Relaxed point defects in TiCo4Sb3Mn2 (P3m1)

Each is one defect in a periodic cell, named by the atoms that it adds and removes. Nearby atoms may have rearranged, and its site needn't be the most stable one. Unless it was free, the lattice is the bulk crystal's, which may come from another functional.

One Co vacancy (Co31Mn16Sb24Ti8, net moment 0.9 μB), relaxed in r2SCAN:
79
Lattice="4.1598 -7.2049 0 -12.4793 7.2049 0 24.9585 -14.4098 -20.3273" pbc="T T T"
Sb 18.719 -15.607 -18.671
Sb 22.879 -15.611 -18.66
Sb 16.642 -12.01 -18.671
Sb 20.796 -12.01 -18.671
Co 16.641 -14.408 -17.766
Co 20.796 -14.408 -17.766
Co 14.559 -10.807 -17.766
Co 18.719 -10.81 -17.766
Mn 20.802 -16.81 -17.012
Mn 18.719 -13.209 -16.952
Mn 12.476 -9.605 -17.012
Mn 10.399 -6.008 -17.012
Co 12.496 -11.998 -16.096
Co 16.622 -11.998 -16.096
Co 10.399 -8.406 -16.061
Co 14.559 -8.426 -16.096
Sb 16.682 -14.385 -15.166
Sb 14.559 -10.807 -15.153
Sb 8.277 -7.18 -15.166
Sb 6.24 -3.652 -15.166
Co 20.8 -16.811 -14.456
Co 12.478 -9.606 -14.456
Co 10.399 -6.005 -14.456
Mn 12.484 -12.006 -13.501
Mn 16.634 -12.006 -13.501
Mn 10.399 -8.406 -13.493
Mn 14.559 -8.411 -13.501
Sb 8.323 -9.605 -11.882
Sb 12.476 -9.605 -11.882
Sb 6.24 -6.004 -11.88
Sb 10.399 -6.008 -11.882
Co 12.483 -12.006 -10.971
Co 10.399 -8.406 -10.961
Co 4.156 -4.801 -10.971
Co 2.08 -1.205 -10.971
Ti 10.399 -10.806 -10.179
Ti 14.559 -10.807 -10.191
Ti 8.321 -7.206 -10.179
Ti 12.478 -7.206 -10.179
Sb 12.481 -12.007 -8.495
Sb 10.399 -8.406 -8.491
Sb 4.158 -4.802 -8.495
Sb 2.08 -1.203 -8.495
Co 4.161 -7.204 -7.597
Co 8.319 -7.204 -7.597
Co 2.08 -3.602 -7.597
Co 6.24 -3.603 -7.597
Mn 6.24 -6.004 -6.837
Mn 0 -2.402 -6.835
Mn 4.16 -2.402 -6.835
Mn -2.08 1.201 -6.835
Co 4.16 -4.803 -5.923
Co -2.08 -1.201 -5.921
Co 2.08 -1.201 -5.923
Co -4.16 2.402 -5.923
Sb 2.08 -3.602 -4.967
Sb -4.16 0 -4.966
Sb 0 0 -4.966
Sb -6.24 3.602 -4.966
Co 6.24 -6.004 -4.307
Co 0 -2.402 -4.306
Co 4.16 -2.402 -4.306
Co -2.08 1.201 -4.306
Mn 4.16 -4.803 -3.333
Mn -2.08 -1.201 -3.331
Mn 2.08 -1.201 -3.333
Mn -4.16 2.402 -3.333
Sb 0 -2.402 -1.738
Sb -6.24 1.201 -1.738
Sb -2.08 1.201 -1.738
Sb -8.32 4.803 -1.738
Co -2.08 -1.201 -0.807
Co -8.32 2.402 -0.812
Co -4.16 2.402 -0.812
Co -10.399 6.004 -0.812
Ti -2.08 -3.601 -0.038
Ti 2.08 -3.602 -0.035
Ti -4.158 -0.001 -0.038
Ti -0.002 -0.001 -0.038
